Relaxed surfaces of AlSi2Fe3 (P-3m1)

Miller indices refer to the conventional cell with roughly a = 3.9 Å, c = 4.8 Å. A slab's termination, or an adsorbate's site, needn't be the most stable one. Unless it was free, the lattice is the bulk crystal's, which may come from another functional.

A (11-20) slab (6 Al, 18 Fe and 12 Si atoms), relaxed in r2SCAN:
36
Lattice="4.7885 0 0 0 6.7461 0 0 0 23.8771" pbc="T T F"
Al 0 3.373 6.92
Fe 3.904 1.083 7.056
Si 1.524 1.163 7.101
Fe 2.394 3.373 7.137
Si 3.264 5.583 7.101
Fe 0.884 5.663 7.056
Al 0 0 9.001
Si 3.24 2.237 9
Fe 0.835 2.263 9.031
Si 1.549 4.509 9
Fe 3.953 4.483 9.031
Fe 2.394 0 9.052
Si 1.546 1.129 10.965
Fe 3.932 1.126 10.958
Al 0 3.373 10.98
Fe 2.394 3.373 10.963
Fe 0.857 5.62 10.958
Si 3.242 5.617 10.965
Al 0 0 12.898
Fe 2.394 0 12.914
Fe 0.857 2.247 12.919
Si 3.242 2.244 12.912
Si 1.546 4.502 12.912
Fe 3.932 4.499 12.919
Fe 3.953 1.11 14.846
Fe 2.394 3.373 14.825
Fe 0.835 5.637 14.846
Si 1.549 1.136 14.878
Al 0 3.373 14.876
Si 3.24 5.61 14.878
Fe 2.394 0 16.741
Si 3.264 2.21 16.776
Fe 0.884 2.29 16.821
Si 1.524 4.536 16.776
Fe 3.904 4.456 16.821
Al 0 0 16.957

A (0001) slab (6 Al, 18 Fe and 12 Si atoms), relaxed in r2SCAN:
36
Lattice="3.8948 0 0 0 6.7461 0 0 0 28.5055" pbc="T T F"
Fe 0 0.014 7.251
Si 1.947 1.125 7.871
Si 0 4.533 7.968
Fe 0 2.224 8.594
Fe 1.947 5.659 8.627
Al 1.947 3.384 9.36
Al 0 6.735 9.542
Fe 1.947 1.142 10.325
Fe 0 4.476 10.315
Si 0 2.254 11.002
Si 1.947 5.611 11.015
Fe 1.947 3.37 11.839
Fe 0 0.002 11.879
Si 1.947 1.128 12.706
Si 0 4.495 12.699
Fe 0 2.247 13.396
Fe 1.947 5.623 13.396
Al 1.947 3.375 14.237
Al 0 6.744 14.268
Fe 1.947 1.126 15.109
Fe 0 4.496 15.109
Si 0 2.245 15.8
Si 1.947 5.624 15.806
Fe 1.947 3.371 16.627
Fe 0 0.003 16.667
Si 1.947 1.119 17.504
Si 0 4.508 17.491
Fe 0 2.231 18.18
Fe 1.947 5.643 18.19
Al 1.947 3.384 18.963
Al 0 6.735 19.146
Fe 1.947 1.149 19.911
Fe 0 4.46 19.879
Si 1.947 5.586 20.538
Si 0 2.248 20.635
Fe 1.947 3.359 21.255

A (10-13) slab (16 Al, 48 Fe and 32 Si atoms), relaxed in r2SCAN:
96
Lattice="7.7897 0 0 1.9474 11.1949 0 0 0 25.6822" pbc="T T F"
Fe 7.789 1.136 7.228
Si 1.932 2.431 7.42
Si 5.857 2.432 7.418
Fe 3.895 3.744 7.55
Fe 7.789 3.738 7.576
Al 1.937 5.175 7.665
Al 5.853 5.18 7.663
Fe 3.893 6.561 8.118
Fe 7.791 6.562 8.126
Si 1.946 7.816 8.27
Si 5.843 7.81 8.262
Fe 3.905 9.152 8.507
Fe 7.779 9.158 8.506
Si 1.948 10.521 8.745
Si 5.842 10.534 8.802
Fe 1.913 0.631 8.93
Fe 5.877 0.632 8.93
Al 3.895 1.993 9.138
Al 7.79 2.102 9.305
Fe 1.969 3.45 9.539
Fe 5.821 3.452 9.538
Si 3.895 4.773 9.638
Si 7.789 4.772 9.655
Fe 1.948 6.108 9.97
Fe 5.842 6.11 9.974
Si 3.896 7.497 10.244
Si 7.789 7.501 10.247
Fe 1.948 8.822 10.402
Fe 5.842 8.814 10.414
Al 3.896 10.187 10.677
Al 7.788 10.188 10.678
Fe 3.895 0.385 10.951
Fe 7.79 0.38 10.979
Si 1.956 1.694 11.1
Si 5.834 1.695 11.1
Fe 3.895 3.068 11.376
Fe 7.789 3.083 11.419
Si 1.949 4.449 11.686
Si 5.84 4.449 11.687
Fe 3.896 5.763 11.827
Fe 7.788 5.763 11.83
Al 1.947 7.142 12.112
Al 5.842 7.147 12.132
Fe 3.895 8.528 12.409
Fe 7.789 8.528 12.411
Si 1.947 9.84 12.563
Si 5.842 9.847 12.57
Fe 1.949 0.023 12.841
Fe 5.84 0.024 12.841
Si 3.895 1.395 13.112
Si 7.79 1.401 13.12
Fe 1.948 2.714 13.271
Fe 5.842 2.714 13.273
Al 3.895 4.095 13.55
Al 7.79 4.1 13.57
Fe 1.949 5.479 13.852
Fe 5.841 5.479 13.855
Si 3.897 6.792 13.995
Si 7.788 6.793 13.996
Fe 1.948 8.159 14.263
Fe 5.842 8.174 14.306
Si 3.903 9.547 14.582
Si 7.782 9.548 14.582
Fe 1.948 10.862 14.703
Fe 5.842 10.856 14.731
Al 1.949 1.054 15.004
Al 5.841 1.054 15.005
Fe 3.895 2.428 15.269
Fe 7.789 2.42 15.28
Si 1.948 3.741 15.436
Si 5.841 3.744 15.439
Fe 3.895 5.132 15.708
Fe 7.79 5.134 15.712
Si 1.948 6.47 16.027
Si 5.842 6.469 16.044
Fe 3.916 7.79 16.144
Fe 7.768 7.792 16.143
Al 1.947 9.14 16.378
Al 5.842 9.249 16.544
Fe 3.86 10.61 16.752
Fe 7.824 10.611 16.752
Si 3.896 0.708 16.881
Si 7.789 0.721 16.937
Fe 1.958 2.084 17.176
Fe 5.832 2.089 17.176
Si 3.894 3.432 17.42
Si 7.791 3.426 17.413
Fe 1.946 4.68 17.556
Fe 5.844 4.681 17.564
Al 3.884 6.062 18.019
Al 7.801 6.067 18.017
Fe 1.948 7.503 18.106
Fe 5.842 7.498 18.132
Si 3.88 8.81 18.264
Si 7.805 8.811 18.263
Fe 1.948 10.106 18.454
